Relaxed structures from a DFT study of S at the coincidence interface of Mo(110) with TiN(001)

They can include metastable forms and reference structures, such as a clean host or a free molecule. Learned potentials proposed many of the starting structures, and made any amorphous part.

A periodic cell (Mo70N40STi40), relaxed in r2SCAN with the first 32 atoms held:
151
Lattice="8.1857 0 0 1.819 10.29 0 0 0 22.2019" pbc="T T T"
N 4.09 0.006 18.455
N 6.087 2.063 18.514
N 3.911 8.24 18.514
N 8.182 0.006 18.633
Ti 6.169 0.065 18.627
Ti 4.034 2.012 18.583
Ti 6.021 4.099 18.626
Ti 3.978 6.204 18.626
Ti 5.964 8.291 18.583
Ti 3.829 10.238 18.627
N 2.019 2.012 18.674
Ti 8.172 2.114 18.725
N 4.009 4.093 18.707
N 8.087 4.115 18.713
Ti 1.993 4.153 18.685
N 1.911 6.188 18.713
N 5.989 6.21 18.707
Ti 8.005 6.15 18.685
Ti 1.826 8.189 18.725
N 7.979 8.291 18.674
Mo 4.085 3.926 20.912
Mo 5.914 6.377 20.912
Mo 2.296 1.406 21.02
Mo 7.702 8.897 21.02
Mo 7.676 1.219 21.227
Mo 5.025 1.287 21.184
Mo 6.89 3.856 21.203
Mo 3.109 6.447 21.203
Mo 4.973 9.016 21.184
Mo 2.322 9.084 21.227
Mo 1.296 3.853 21.275
Mo 8.702 6.45 21.275
Mo 4.09 0.008 1.058
Mo 3.175 2.607 1.107
Mo 5.879 2.582 1.096
Mo 2.303 5.148 1.148
Mo 4.999 5.151 1.087
Mo 7.695 5.158 1.149
Mo 4.118 7.724 1.096
Mo 6.822 7.697 1.107
Mo 1.369 0.049 1.152
Mo 0.458 2.555 1.167
Mo 9.54 7.749 1.168
Mo 8.628 10.256 1.152
Mo 2.288 1.291 3.343
Mo 4.998 1.301 3.338
Mo 4.096 3.867 3.347
Mo 6.81 3.874 3.349
Mo 3.186 6.432 3.349
Mo 5.901 6.44 3.347
Mo 4.998 9.004 3.338
Mo 7.71 9.015 3.343
Mo 7.716 1.295 3.357
Mo 1.358 3.864 3.358
Mo 8.639 6.441 3.359
Mo 2.282 9.011 3.356
Mo 4.09 0.008 5.546
Mo 5.909 2.591 5.546
Mo 4.09 7.715 5.546
Mo 1.357 0.015 5.563
Mo 6.82 0.002 5.562
Mo 0.464 2.579 5.559
Mo 3.183 2.602 5.574
Mo 2.275 5.155 5.572
Mo 4.997 5.153 5.595
Mo 7.721 5.152 5.572
Mo 6.813 7.704 5.573
Mo 9.532 7.728 5.559
Mo 5.036 1.335 7.717
Mo 4.959 8.973 7.716
Mo 2.249 1.339 7.76
Mo 7.72 1.274 7.794
Mo 1.343 3.836 7.798
Mo 4.106 3.894 7.84
Mo 6.894 3.886 7.776
Mo 3.103 6.422 7.775
Mo 5.89 6.413 7.838
Mo 8.652 6.474 7.8
Mo 2.278 9.036 7.794
Mo 7.749 8.97 7.758
S 4.09 0.008 9.461
Mo 6.508 0.094 9.968
Mo 8.373 2.413 10.008
Mo 1.627 7.891 10.006
Mo 3.491 10.212 9.97
Mo 3.77 2.261 10.105
Mo 5.786 4.061 10.104
Mo 2.106 4.544 10.123
Mo 7.896 5.753 10.121
Mo 4.211 6.237 10.103
Mo 6.233 8.042 10.099
Ti 4.09 0.005 11.978
N 2.034 0.001 12.149
N 6.146 0.01 12.149
Ti 8.183 0.006 12.144
Ti 1.982 2.088 12.169
N 4.027 2.061 12.21
Ti 6.101 2.068 12.153
N 8.142 2.077 12.202
Ti 8.097 4.111 12.242
Ti 1.901 6.191 12.242
N 1.857 8.226 12.201
Ti 3.898 8.233 12.15
N 5.973 8.241 12.208
Ti 8.017 8.214 12.168
N 1.956 4.145 12.288
Ti 3.99 4.146 12.252
N 6.038 4.101 12.266
N 3.962 6.2 12.265
Ti 6.009 6.156 12.25
N 8.043 6.157 12.287
N 4.09 0.006 14.221
Ti 2.039 0 14.296
Ti 6.141 0.011 14.298
N 8.182 0.006 14.296
Ti 4.036 2.048 14.312
N 1.995 2.062 14.328
N 6.091 2.061 14.291
Ti 8.144 2.063 14.318
Ti 1.855 8.239 14.316
N 3.908 8.241 14.29
N 8.003 8.239 14.326
Ti 5.962 8.254 14.311
Ti 1.958 4.125 14.382
N 3.998 4.12 14.376
Ti 6.04 4.108 14.361
N 8.091 4.122 14.377
N 1.908 6.181 14.377
Ti 3.958 6.194 14.361
N 6 6.182 14.375
Ti 8.04 6.177 14.382
Ti 4.089 0.006 16.445
N 2.041 0.006 16.453
N 6.138 0.007 16.453
Ti 8.183 0.006 16.479
Ti 1.991 2.051 16.507
N 4.044 2.059 16.456
Ti 6.099 2.051 16.457
N 8.141 2.059 16.493
N 1.95 4.12 16.541
Ti 3.993 4.114 16.534
N 6.048 4.123 16.507
Ti 8.1 4.11 16.521
Ti 1.898 6.192 16.52
N 3.95 6.18 16.507
Ti 6.005 6.189 16.534
N 8.048 6.183 16.541
N 1.857 8.244 16.493
N 5.954 8.243 16.456
Ti 3.9 8.251 16.456
Ti 8.007 8.252 16.506

A periodic cell (Mo70N40STi40), relaxed in r2SCAN with the first 32 atoms held:
151
Lattice="8.1857 0 0 1.819 10.29 0 0 0 22.2019" pbc="T T T"
N 4.09 0.006 18.455
N 6.087 2.063 18.514
N 3.911 8.24 18.514
N 8.182 0.006 18.633
Ti 6.169 0.065 18.627
Ti 4.034 2.012 18.583
Ti 6.021 4.099 18.626
Ti 3.978 6.204 18.626
Ti 5.964 8.291 18.583
Ti 3.829 10.238 18.627
N 2.019 2.012 18.674
Ti 8.172 2.114 18.725
N 4.009 4.093 18.707
N 8.087 4.115 18.713
Ti 1.993 4.153 18.685
N 1.911 6.188 18.713
N 5.989 6.21 18.707
Ti 8.005 6.15 18.685
Ti 1.826 8.189 18.725
N 7.979 8.291 18.674
Mo 4.085 3.926 20.912
Mo 5.914 6.377 20.912
Mo 2.296 1.406 21.02
Mo 7.702 8.897 21.02
Mo 7.676 1.219 21.227
Mo 5.025 1.287 21.184
Mo 6.89 3.856 21.203
Mo 3.109 6.447 21.203
Mo 4.973 9.016 21.184
Mo 2.322 9.084 21.227
Mo 1.296 3.853 21.275
Mo 8.702 6.45 21.275
Mo 3.178 2.576 1.106
Mo 5.883 2.553 1.095
Mo 2.305 5.115 1.148
Mo 4.999 5.122 1.09
Mo 4.12 7.693 1.093
Mo 6.821 7.663 1.102
Mo 5.909 10.269 1.06
Mo 1.367 0.015 1.154
Mo 0.46 2.522 1.165
Mo 7.696 5.125 1.151
Mo 9.543 7.716 1.169
Mo 8.628 10.223 1.152
Mo 2.289 1.234 3.341
Mo 4.994 1.233 3.338
Mo 4.104 3.804 3.346
Mo 6.818 3.811 3.348
Mo 5.904 6.376 3.348
Mo 5.009 8.943 3.337
Mo 7.714 8.953 3.338
Mo 7.718 1.238 3.36
Mo 1.365 3.805 3.358
Mo 3.191 6.377 3.352
Mo 8.644 6.383 3.356
Mo 2.289 8.953 3.354
Mo 5.901 10.192 5.531
Mo 0.467 2.485 5.561
Mo 3.183 2.503 5.573
Mo 5.901 2.49 5.558
Mo 2.295 5.058 5.562
Mo 5.006 5.074 5.589
Mo 7.725 5.059 5.557
Mo 1.352 7.642 5.555
Mo 4.097 7.638 5.565
Mo 6.814 7.629 5.584
Mo 3.186 10.208 5.559
Mo 8.638 10.183 5.556
Mo 4.974 1.13 7.683
Mo 7.777 1.131 7.748
Mo 8.702 6.34 7.746
Mo 2.303 1.193 7.792
Mo 1.364 3.724 7.796
Mo 4.096 3.841 7.83
Mo 6.882 3.756 7.75
Mo 3.124 6.335 7.755
Mo 5.933 6.314 7.84
Mo 2.264 8.935 7.791
Mo 4.942 8.851 7.823
Mo 7.697 8.855 7.803
S 6.05 2.185 9.478
Mo 3.607 2.2 9.983
Mo 8.452 2.391 9.985
Mo 3.599 10.121 9.965
Mo 8.245 10.202 10.029
Mo 2.121 4.607 10.077
Mo 7.771 6.099 10.113
Mo 4.155 6.414 10.112
Mo 1.664 7.891 10.062
Mo 6.154 8.327 10.091
Mo 5.831 4.394 10.207
Ti 6.084 2.114 12.008
Ti 8.187 0.047 12.143
Ti 4.064 0.059 12.097
N 2.024 0.054 12.176
N 6.14 0.059 12.171
Ti 1.98 2.123 12.153
N 4.022 2.117 12.153
N 8.132 2.13 12.169
Ti 3.966 4.196 12.216
Ti 8.095 4.183 12.209
Ti 1.893 6.232 12.247
N 1.845 8.269 12.227
Ti 3.892 8.3 12.195
N 5.95 8.312 12.241
Ti 7.99 8.268 12.202
N 1.941 4.192 12.254
N 6.022 4.163 12.28
N 8.024 6.221 12.291
N 3.939 6.259 12.287
Ti 5.984 6.254 12.278
N 6.083 2.099 14.249
Ti 2.029 0.044 14.297
N 4.082 0.049 14.251
N 8.175 0.046 14.295
Ti 6.134 0.057 14.294
N 1.99 2.103 14.318
Ti 4.033 2.093 14.311
Ti 8.132 2.104 14.313
Ti 1.846 8.276 14.334
N 3.898 8.28 14.32
Ti 5.95 8.294 14.328
N 7.993 8.279 14.346
Ti 6.03 4.141 14.353
Ti 1.949 4.16 14.366
N 3.988 4.158 14.359
N 8.083 4.158 14.352
N 1.897 6.216 14.381
Ti 3.946 6.224 14.374
N 5.991 6.215 14.386
Ti 8.034 6.209 14.387
Ti 4.089 0.029 16.437
N 2.035 0.026 16.455
N 6.135 0.026 16.451
Ti 8.174 0.03 16.481
Ti 1.985 2.074 16.501
N 4.041 2.079 16.455
Ti 6.097 2.071 16.465
N 8.134 2.078 16.49
N 1.946 4.137 16.531
Ti 3.991 4.129 16.529
N 6.044 4.138 16.5
Ti 8.093 4.123 16.506
Ti 1.895 6.206 16.524
N 3.946 6.197 16.511
Ti 6.001 6.201 16.535
N 8.044 6.201 16.544
N 1.853 8.262 16.503
Ti 3.89 8.27 16.466
N 5.951 8.259 16.466
Ti 8.008 8.269 16.513

A periodic cell (Mo70N40STi40), relaxed in r2SCAN with the first 32 atoms held:
151
Lattice="8.1857 0 0 1.819 10.29 0 0 0 22.2019" pbc="T T T"
N 4.09 0.006 18.455
N 6.087 2.063 18.514
N 3.911 8.24 18.514
N 8.182 0.006 18.633
Ti 6.169 0.065 18.627
Ti 4.034 2.012 18.583
Ti 6.021 4.099 18.626
Ti 3.978 6.204 18.626
Ti 5.964 8.291 18.583
Ti 3.829 10.238 18.627
N 2.019 2.012 18.674
Ti 8.172 2.114 18.725
N 4.009 4.093 18.707
N 8.087 4.115 18.713
Ti 1.993 4.153 18.685
N 1.911 6.188 18.713
N 5.989 6.21 18.707
Ti 8.005 6.15 18.685
Ti 1.826 8.189 18.725
N 7.979 8.291 18.674
Mo 4.085 3.926 20.912
Mo 5.914 6.377 20.912
Mo 2.296 1.406 21.02
Mo 7.702 8.897 21.02
Mo 7.676 1.219 21.227
Mo 5.025 1.287 21.184
Mo 6.89 3.856 21.203
Mo 3.109 6.447 21.203
Mo 4.973 9.016 21.184
Mo 2.322 9.084 21.227
Mo 1.296 3.853 21.275
Mo 8.702 6.45 21.275
Mo 4.089 0.008 1.056
Mo 3.176 2.604 1.104
Mo 5.879 2.582 1.09
Mo 2.302 5.147 1.145
Mo 4.998 5.152 1.088
Mo 7.695 5.159 1.144
Mo 4.118 7.723 1.091
Mo 6.821 7.699 1.103
Mo 8.626 10.256 1.149
Mo 1.369 0.048 1.15
Mo 0.455 2.554 1.164
Mo 9.543 7.751 1.164
Mo 2.285 1.293 3.333
Mo 4.987 1.3 3.34
Mo 1.36 3.867 3.347
Mo 4.092 3.87 3.336
Mo 6.805 3.87 3.345
Mo 3.189 6.436 3.346
Mo 5.903 6.437 3.337
Mo 8.635 6.439 3.347
Mo 5.008 9.005 3.34
Mo 7.71 9.014 3.334
Mo 7.712 1.296 3.351
Mo 2.283 9.01 3.351
Mo 1.373 0.023 5.548
Mo 4.088 0.008 5.534
Mo 5.882 2.592 5.541
Mo 8.635 2.588 5.532
Mo 4.113 7.713 5.542
Mo 9.544 7.719 5.533
Mo 3.169 2.595 5.58
Mo 2.275 5.154 5.561
Mo 4.997 5.152 5.583
Mo 7.719 5.153 5.561
Mo 6.826 7.711 5.579
Mo 8.621 10.285 5.55
Mo 2.279 1.329 7.738
Mo 7.622 1.313 7.686
Mo 2.374 8.995 7.686
Mo 7.713 8.979 7.74
Mo 4.941 1.356 7.804
Mo 1.316 3.834 7.789
Mo 4.082 3.91 7.832
Mo 6.865 3.892 7.763
Mo 3.131 6.416 7.764
Mo 5.912 6.395 7.832
Mo 8.677 6.477 7.792
Mo 5.05 8.95 7.8
S 0.001 0.007 9.595
Mo 8.374 2.507 9.96
Mo 1.625 7.797 9.96
Mo 5.912 0.144 10.056
Mo 3.758 2.124 10.096
Mo 5.741 4.03 10.1
Mo 2.175 4.523 10.094
Mo 7.829 5.771 10.093
Mo 4.256 6.265 10.098
Mo 6.246 8.181 10.089
Mo 4.094 10.167 10.058
Ti 8.184 0.006 12.025
N 2.043 0.004 12.202
Ti 4.091 0.005 12.163
N 6.139 0.007 12.203
Ti 1.994 2.101 12.179
N 4.024 2.068 12.247
Ti 6.086 2.074 12.178
N 8.148 2.07 12.151
Ti 3.99 4.15 12.242
Ti 8.1 4.11 12.214
Ti 1.899 6.191 12.214
Ti 6.011 6.152 12.239
N 1.853 8.232 12.151
Ti 3.915 8.226 12.177
N 5.977 8.232 12.244
Ti 8.005 8.2 12.176
N 1.96 4.149 12.279
N 6.037 4.098 12.265
N 3.963 6.202 12.264
N 8.04 6.152 12.277
Ti 2.033 0 14.304
N 4.091 0.006 14.285
Ti 6.148 0.011 14.304
N 8.183 0.005 14.273
N 1.998 2.067 14.332
Ti 4.037 2.062 14.327
N 6.096 2.062 14.3
Ti 8.149 2.059 14.318
Ti 1.85 8.242 14.315
N 3.904 8.24 14.3
Ti 5.963 8.239 14.325
N 8.002 8.235 14.33
Ti 1.956 4.131 14.382
N 3.999 4.126 14.378
Ti 6.042 4.108 14.362
N 8.093 4.119 14.364
N 1.907 6.183 14.365
Ti 3.957 6.194 14.362
N 6 6.176 14.377
Ti 8.042 6.17 14.382
Ti 4.089 0.006 16.444
N 2.039 0.007 16.457
N 6.141 0.005 16.457
Ti 8.183 0.006 16.497
Ti 1.985 2.054 16.506
N 4.043 2.063 16.466
Ti 6.106 2.053 16.455
N 8.142 2.058 16.491
N 1.95 4.12 16.54
Ti 3.994 4.116 16.542
N 6.049 4.123 16.506
Ti 8.1 4.11 16.516
Ti 1.898 6.192 16.517
N 3.95 6.18 16.506
Ti 6.006 6.186 16.543
N 8.048 6.182 16.539
N 1.857 8.245 16.491
Ti 3.893 8.25 16.454
N 5.955 8.239 16.465
Ti 8.013 8.249 16.506

A periodic cell (Mo70N40STi40), relaxed in r2SCAN with the first 32 atoms held:
151
Lattice="8.1857 0 0 1.819 10.29 0 0 0 22.2019" pbc="T T T"
N 4.09 0.006 18.455
N 6.087 2.063 18.514
N 3.911 8.24 18.514
N 8.182 0.006 18.633
Ti 6.169 0.065 18.627
Ti 4.034 2.012 18.583
Ti 6.021 4.099 18.626
Ti 3.978 6.204 18.626
Ti 5.964 8.291 18.583
Ti 3.829 10.238 18.627
N 2.019 2.012 18.674
Ti 8.172 2.114 18.725
N 4.009 4.093 18.707
N 8.087 4.115 18.713
Ti 1.993 4.153 18.685
N 1.911 6.188 18.713
N 5.989 6.21 18.707
Ti 8.005 6.15 18.685
Ti 1.826 8.189 18.725
N 7.979 8.291 18.674
Mo 4.085 3.926 20.912
Mo 5.914 6.377 20.912
Mo 2.296 1.406 21.02
Mo 7.702 8.897 21.02
Mo 7.676 1.219 21.227
Mo 5.025 1.287 21.184
Mo 6.89 3.856 21.203
Mo 3.109 6.447 21.203
Mo 4.973 9.016 21.184
Mo 2.322 9.084 21.227
Mo 1.296 3.853 21.275
Mo 8.702 6.45 21.275
Mo 5.883 2.53 1.096
Mo 3.177 2.552 1.105
Mo 2.306 5.095 1.141
Mo 5.001 5.102 1.09
Mo 7.698 5.108 1.147
Mo 6.821 7.646 1.105
Mo 4.12 7.673 1.093
Mo 5.912 10.245 1.059
Mo 8.629 10.199 1.147
Mo 0.46 2.498 1.162
Mo 9.543 7.694 1.171
Mo 3.19 10.279 1.158
Mo 2.3 1.186 3.338
Mo 5.003 1.187 3.335
Mo 7.721 1.191 3.349
Mo 4.102 3.766 3.335
Mo 6.814 3.765 3.337
Mo 3.192 6.34 3.348
Mo 5.905 6.34 3.347
Mo 5.013 8.906 3.35
Mo 7.716 8.905 3.346
Mo 1.367 3.761 3.357
Mo 8.644 6.341 3.354
Mo 2.288 8.911 3.356
Mo 0.466 2.408 5.528
Mo 5.896 2.419 5.528
Mo 2.292 4.995 5.546
Mo 3.202 2.431 5.569
Mo 5.001 5.008 5.566
Mo 7.716 4.997 5.556
Mo 1.349 7.57 5.568
Mo 4.104 7.572 5.565
Mo 6.83 7.572 5.597
Mo 5.921 10.14 5.567
Mo 8.627 10.135 5.574
Mo 3.18 10.151 5.553
Mo 7.71 1.055 7.744
Mo 1.433 3.596 7.723
Mo 6.819 3.627 7.66
Mo 2.283 1.119 7.772
Mo 4.139 3.679 7.803
Mo 3.148 6.232 7.763
Mo 8.713 6.213 7.759
Mo 4.927 8.803 7.761
Mo 2.28 8.868 7.773
Mo 4.988 1.062 7.861
Mo 5.908 6.31 7.853
Mo 7.737 8.758 7.871
S 8.047 4.418 9.511
Mo 6.378 0.087 9.986
Mo 3.733 2.086 9.985
Mo 8.404 2.135 10.014
Mo 2.206 4.659 10.02
Mo 3.612 10.14 10.021
Mo 5.632 4.267 10.052
Mo 4.207 6.556 10.114
Mo 1.77 7.942 10.09
Mo 5.987 8.506 10.132
Mo 7.713 6.618 10.204
Ti 8.081 4.226 12.024
Ti 8.162 0.08 12.149
Ti 6.065 2.143 12.081
Ti 1.982 2.164 12.14
N 2.011 0.091 12.208
Ti 4.067 0.124 12.159
N 6.13 0.11 12.184
N 4.013 2.155 12.188
N 8.125 2.162 12.179
N 1.937 4.234 12.207
Ti 3.969 4.218 12.177
N 6.022 4.204 12.199
Ti 1.898 6.275 12.234
N 1.835 8.319 12.248
N 3.94 6.282 12.291
Ti 5.961 6.283 12.275
N 8.008 6.267 12.284
Ti 3.879 8.335 12.25
N 5.927 8.371 12.272
Ti 7.99 8.357 12.262
Ti 2.018 0.078 14.317
N 4.075 0.079 14.286
Ti 6.13 0.087 14.308
N 8.167 0.078 14.311
N 1.98 2.133 14.312
Ti 4.026 2.128 14.31
N 6.078 2.131 14.262
Ti 8.124 2.14 14.301
N 3.985 4.184 14.344
Ti 6.034 4.169 14.342
N 8.076 4.184 14.302
N 3.891 8.303 14.344
Ti 5.942 8.318 14.345
Ti 1.935 4.186 14.361
N 1.889 6.245 14.367
Ti 3.942 6.241 14.38
N 5.984 6.24 14.378
Ti 8.025 6.229 14.38
Ti 1.84 8.303 14.35
N 7.985 8.3 14.367
Ti 4.082 0.043 16.447
N 2.031 0.041 16.465
N 6.133 0.04 16.459
Ti 8.175 0.046 16.496
Ti 1.977 2.092 16.501
N 4.036 2.094 16.456
Ti 6.096 2.09 16.454
N 8.132 2.093 16.485
N 1.941 4.149 16.525
Ti 3.986 4.144 16.527
Ti 8.091 4.138 16.516
N 6.042 4.151 16.495
Ti 1.888 6.212 16.514
N 3.942 6.208 16.512
Ti 6.001 6.209 16.524
N 8.041 6.21 16.538
N 1.85 8.274 16.51
Ti 3.885 8.278 16.468
N 5.948 8.271 16.474
Ti 8.005 8.277 16.509

A periodic cell (Mo70N40STi40), relaxed in r2SCAN with the first 32 atoms held:
151
Lattice="8.1857 0 0 1.819 10.29 0 0 0 22.2019" pbc="T T T"
N 4.09 0.006 18.455
N 6.087 2.063 18.514
N 3.911 8.24 18.514
N 8.182 0.006 18.633
Ti 6.169 0.065 18.627
Ti 4.034 2.012 18.583
Ti 6.021 4.099 18.626
Ti 3.978 6.204 18.626
Ti 5.964 8.291 18.583
Ti 3.829 10.238 18.627
N 2.019 2.012 18.674
Ti 8.172 2.114 18.725
N 4.009 4.093 18.707
N 8.087 4.115 18.713
Ti 1.993 4.153 18.685
N 1.911 6.188 18.713
N 5.989 6.21 18.707
Ti 8.005 6.15 18.685
Ti 1.826 8.189 18.725
N 7.979 8.291 18.674
Mo 4.085 3.926 20.912
Mo 5.914 6.377 20.912
Mo 2.296 1.406 21.02
Mo 7.702 8.897 21.02
Mo 7.676 1.219 21.227
Mo 5.025 1.287 21.184
Mo 6.89 3.856 21.203
Mo 3.109 6.447 21.203
Mo 4.973 9.016 21.184
Mo 2.322 9.084 21.227
Mo 1.296 3.853 21.275
Mo 8.702 6.45 21.275
Mo 3.185 2.585 1.103
Mo 5.888 2.562 1.092
Mo 2.309 5.125 1.144
Mo 5.006 5.13 1.087
Mo 7.701 5.137 1.146
Mo 4.126 7.701 1.09
Mo 6.829 7.676 1.105
Mo 8.635 10.235 1.149
Mo 5.916 10.275 1.057
Mo 1.378 0.025 1.15
Mo 0.465 2.533 1.163
Mo 9.55 7.726 1.165
Mo 2.305 1.248 3.333
Mo 5.016 1.252 3.34
Mo 7.731 1.254 3.348
Mo 4.112 3.825 3.338
Mo 6.823 3.829 3.346
Mo 3.204 6.397 3.342
Mo 5.912 6.399 3.342
Mo 2.298 8.965 3.346
Mo 5.025 8.961 3.336
Mo 7.73 8.966 3.33
Mo 1.375 3.822 3.351
Mo 8.653 6.398 3.355
Mo 0.478 2.504 5.546
Mo 5.93 2.518 5.539
Mo 3.21 10.219 5.524
Mo 5.954 10.22 5.529
Mo 3.22 2.546 5.556
Mo 2.293 5.093 5.552
Mo 5.01 5.098 5.588
Mo 7.728 5.092 5.553
Mo 1.372 7.664 5.555
Mo 4.116 7.661 5.56
Mo 6.838 7.657 5.58
Mo 8.674 10.216 5.564
Mo 2.436 1.17 7.645
Mo 7.759 1.166 7.734
Mo 1.297 3.791 7.741
Mo 5.123 1.198 7.77
Mo 4.138 3.827 7.803
Mo 6.851 3.83 7.772
Mo 3.117 6.347 7.753
Mo 5.925 6.359 7.835
Mo 8.686 6.396 7.773
Mo 5.003 8.87 7.813
Mo 7.738 8.908 7.792
Mo 2.314 8.96 7.799
S 1.9 2.268 9.601
Mo 3.601 10.059 9.938
Mo 6.365 0.067 10.037
Mo 2.13 4.719 10.017
Mo 1.615 7.889 10.031
Mo 4.161 2.1 10.083
Mo 7.825 2.416 10.065
Mo 5.732 4.234 10.14
Mo 7.72 5.987 10.116
Mo 4.223 6.43 10.087
Mo 6.212 8.341 10.087
Ti 1.964 2.113 12.038
N 2.011 0.049 12.144
Ti 4.071 0.041 12.115
Ti 8.161 0.02 12.141
N 6.132 0.041 12.21
N 4.01 2.101 12.227
Ti 6.057 2.106 12.191
N 8.105 2.11 12.207
N 1.937 4.176 12.194
Ti 3.96 4.197 12.24
Ti 8.071 4.173 12.244
Ti 1.881 6.224 12.223
Ti 7.983 8.247 12.185
N 1.829 8.256 12.217
Ti 3.881 8.292 12.164
N 5.944 8.3 12.239
N 6.001 4.164 12.292
Ti 5.973 6.238 12.262
N 8.014 6.204 12.287
N 3.935 6.252 12.275
Ti 2.014 0.041 14.295
N 4.069 0.038 14.264
Ti 6.127 0.035 14.304
N 8.165 0.034 14.3
N 1.978 2.095 14.296
Ti 4.019 2.083 14.32
N 6.075 2.091 14.312
Ti 8.128 2.093 14.318
Ti 1.839 8.264 14.333
N 3.889 8.275 14.308
Ti 5.942 8.285 14.326
N 7.985 8.265 14.344
Ti 1.944 4.148 14.372
Ti 6.019 4.148 14.369
N 3.98 4.153 14.365
N 8.076 4.151 14.361
N 1.891 6.206 14.366
Ti 3.938 6.223 14.374
N 5.983 6.213 14.385
Ti 8.025 6.201 14.382
Ti 4.077 0.022 16.44
N 2.031 0.023 16.452
N 6.131 0.019 16.46
Ti 8.177 0.023 16.484
Ti 1.98 2.069 16.518
N 4.033 2.075 16.46
Ti 6.093 2.067 16.462
N 8.133 2.072 16.495
N 1.942 4.132 16.533
Ti 3.982 4.129 16.526
N 6.04 4.138 16.511
Ti 8.094 4.122 16.498
Ti 1.891 6.202 16.517
N 3.942 6.194 16.509
Ti 5.997 6.2 16.543
N 8.04 6.197 16.542
N 1.849 8.257 16.5
Ti 3.887 8.264 16.465
N 5.947 8.255 16.465
Ti 8.003 8.262 16.52

A periodic cell (Mo69N40STi40), relaxed in r2SCAN with the first 32 atoms held:
150
Lattice="8.1857 0 0 1.819 10.29 0 0 0 22.2019" pbc="T T T"
N 4.09 0.006 18.455
N 6.087 2.063 18.514
N 3.911 8.24 18.514
N 8.182 0.006 18.633
Ti 6.169 0.065 18.627
Ti 4.034 2.012 18.583
Ti 6.021 4.099 18.626
Ti 3.978 6.204 18.626
Ti 5.964 8.291 18.583
Ti 3.829 10.238 18.627
N 2.019 2.012 18.674
Ti 8.172 2.114 18.725
N 4.009 4.093 18.707
N 8.087 4.115 18.713
Ti 1.993 4.153 18.685
N 1.911 6.188 18.713
N 5.989 6.21 18.707
Ti 8.005 6.15 18.685
Ti 1.826 8.189 18.725
N 7.979 8.291 18.674
Mo 4.085 3.926 20.912
Mo 5.914 6.377 20.912
Mo 2.296 1.406 21.02
Mo 7.702 8.897 21.02
Mo 7.676 1.219 21.227
Mo 5.025 1.287 21.184
Mo 6.89 3.856 21.203
Mo 3.109 6.447 21.203
Mo 4.973 9.016 21.184
Mo 2.322 9.084 21.227
Mo 1.296 3.853 21.275
Mo 8.702 6.45 21.275
Mo 3.166 2.589 1.114
Mo 5.87 2.565 1.101
Mo 4.99 5.136 1.099
Mo 4.108 7.705 1.102
Mo 6.811 7.681 1.114
Mo 5.902 10.28 1.067
Mo 1.362 0.028 1.163
Mo 8.633 2.536 1.174
Mo 2.292 5.13 1.153
Mo 7.686 5.143 1.155
Mo 9.531 7.73 1.177
Mo 8.619 10.237 1.156
Mo 2.273 1.252 3.35
Mo 4.977 1.258 3.352
Mo 7.698 1.26 3.365
Mo 1.339 3.833 3.37
Mo 4.074 3.838 3.361
Mo 6.787 3.838 3.361
Mo 3.167 6.407 3.367
Mo 5.882 6.408 3.364
Mo 8.617 6.409 3.375
Mo 2.263 8.974 3.369
Mo 4.988 8.97 3.362
Mo 7.693 8.977 3.358
Mo 3.16 2.538 5.591
Mo 5.868 2.527 5.566
Mo 8.622 2.513 5.55
Mo 2.227 5.109 5.595
Mo 4.964 5.112 5.603
Mo 7.691 5.11 5.597
Mo 4.061 7.674 5.585
Mo 6.789 7.665 5.622
Mo 9.498 7.68 5.588
Mo 3.156 10.243 5.578
Mo 5.888 10.245 5.569
Mo 8.606 10.233 5.589
Mo 6.822 3.789 7.704
Mo 2.268 1.227 7.782
Mo 7.692 1.181 7.761
Mo 4.991 1.269 7.843
Mo 1.343 3.71 7.765
Mo 4.071 3.835 7.832
Mo 3.026 6.36 7.774
Mo 4.922 8.936 7.831
Mo 7.665 8.932 7.815
Mo 2.226 8.974 7.823
Mo 5.816 6.401 7.851
Mo 8.573 6.397 7.949
S 8.041 4.732 9.641
Mo 6.414 0.1 9.968
Mo 3.717 2.076 10.017
Mo 8.416 2.224 10.01
Mo 1.626 7.933 10.023
Mo 6.199 8.246 10.007
Mo 3.601 10.106 9.984
Mo 5.67 4.135 10.053
Mo 2.229 4.498 10.117
Mo 4.204 6.287 10.097
Ti 4.101 0.017 12.028
Ti 8.114 4.184 12.042
Ti 0.005 0.015 12.115
Ti 2.008 2.096 12.137
Ti 6.097 2.088 12.101
N 2.043 0.016 12.179
N 6.157 0.039 12.162
N 4.042 2.071 12.193
N 8.158 2.102 12.184
N 6.066 4.136 12.199
N 1.974 4.169 12.25
Ti 4.011 4.157 12.206
Ti 6.066 6.194 12.246
Ti 8.011 8.245 12.184
N 1.867 8.253 12.204
Ti 3.929 8.255 12.153
N 5.985 8.264 12.192
Ti 1.913 6.225 12.271
N 3.992 6.22 12.26
N 8.065 6.207 12.309
N 4.099 0.022 14.24
Ti 2.049 0.017 14.277
Ti 6.147 0.037 14.277
N 8.19 0.03 14.287
N 2.004 2.08 14.309
Ti 4.048 2.067 14.296
N 6.102 2.082 14.262
Ti 8.148 2.089 14.28
Ti 1.96 4.139 14.35
N 4.011 4.136 14.349
Ti 6.061 4.128 14.341
N 8.102 4.138 14.325
Ti 3.971 6.205 14.347
Ti 1.866 8.262 14.32
N 3.921 8.258 14.295
Ti 5.97 8.265 14.301
N 8.014 8.26 14.329
N 1.923 6.198 14.37
N 6.014 6.196 14.354
Ti 8.061 6.196 14.406
N 2.044 0.016 16.445
Ti 4.093 0.018 16.443
N 6.143 0.017 16.444
N 4.047 2.069 16.447
Ti 6.107 2.065 16.448
Ti 8.187 0.018 16.484
Ti 1.99 2.062 16.501
N 8.143 2.069 16.475
N 1.954 4.126 16.525
Ti 3.999 4.121 16.525
N 6.055 4.13 16.493
Ti 8.105 4.117 16.52
Ti 1.903 6.197 16.5
N 3.957 6.187 16.5
Ti 6.012 6.192 16.513
N 1.863 8.254 16.496
Ti 3.903 8.259 16.458
N 5.96 8.252 16.454
Ti 8.015 8.26 16.503
N 8.054 6.19 16.551
